Relaxed structures from a DFT study of rock-salt MgO with 1 Be for Mg in 16 formula units; (001) film at +1% biaxial strain

They can include metastable forms, forms that only their symmetry keeps from distorting, and reference structures, such as a clean host or a free molecule. Many lattices were held, and may come from another functional. Learned potentials proposed many of the starting structures, and made any amorphous part.

A crystal, started in the rock salt structure (BeMg15O16), relaxed in PBEsol while clamped as a (001) film:
{"group": "Cm", "cell": {"a": 8.341, "b": 11.968, "c": 7.293, "beta": 124.57}, "sites": [["Be", "2a", 0.3254, 0.5, 0.0787], ["Mg", "2a", 0.0024, 0, 0.5084], ["Mg", "2a", 0.0039, 0.5, 0.5103], ["Mg", "2a", 0.2473, 0, 0.9995], ["Mg", "4b", 0.119, 0.3782, 0.2424], ["Mg", "4b", 0.1292, 0.1277, 0.2524], ["Mg", "4b", 0.2442, 0.2524, 0.9907], ["Mg", "4b", 0.3666, 0.3744, 0.7475], ["Mg", "4b", 0.3813, 0.122, 0.7545], ["Mg", "4b", 0.498, 0.2502, 0.4981], ["O", "2a", 0.2479, 0.5, 0.4991], ["O", "2a", 0.2488, 0, 0.4995], ["O", "2a", 0.4833, 0.5, 0.0061], ["O", "2a", 0.4923, 0, 0.9994], ["O", "4b", 0.1185, 0.37, 0.7391], ["O", "4b", 0.1191, 0.1238, 0.7469], ["O", "4b", 0.2449, 0.2509, 0.4922], ["O", "4b", 0.3694, 0.3862, 0.2343], ["O", "4b", 0.3694, 0.1267, 0.2443], ["O", "4b", 0.498, 0.2497, 0.9981]]}

A crystal, started in the rock salt structure (BeMg15O16), relaxed in LDA while clamped as a (001) film:
{"group": "Cm", "cell": {"a": 8.243, "b": 11.826, "c": 7.207, "beta": 124.61}, "sites": [["Be", "2a", 0.3208, 0.5, 0.0745], ["Mg", "2a", 0.002, 0, 0.5075], ["Mg", "2a", 0.0037, 0.5, 0.5097], ["Mg", "2a", 0.2473, 0, 0.9995], ["Mg", "4b", 0.1195, 0.3779, 0.2429], ["Mg", "4b", 0.1286, 0.1274, 0.252], ["Mg", "4b", 0.2446, 0.2524, 0.9914], ["Mg", "4b", 0.3671, 0.3746, 0.7478], ["Mg", "4b", 0.3809, 0.1222, 0.7542], ["Mg", "4b", 0.498, 0.2503, 0.498], ["O", "2a", 0.2481, 0.5, 0.4991], ["O", "2a", 0.2485, 0, 0.4991], ["O", "2a", 0.4832, 0.5, 0.0055], ["O", "2a", 0.4938, 0, 0.9995], ["O", "4b", 0.119, 0.3704, 0.7401], ["O", "4b", 0.1196, 0.1239, 0.7472], ["O", "4b", 0.2453, 0.2508, 0.4928], ["O", "4b", 0.3692, 0.3858, 0.2345], ["O", "4b", 0.3698, 0.1265, 0.2447], ["O", "4b", 0.4981, 0.2498, 0.9984]]}
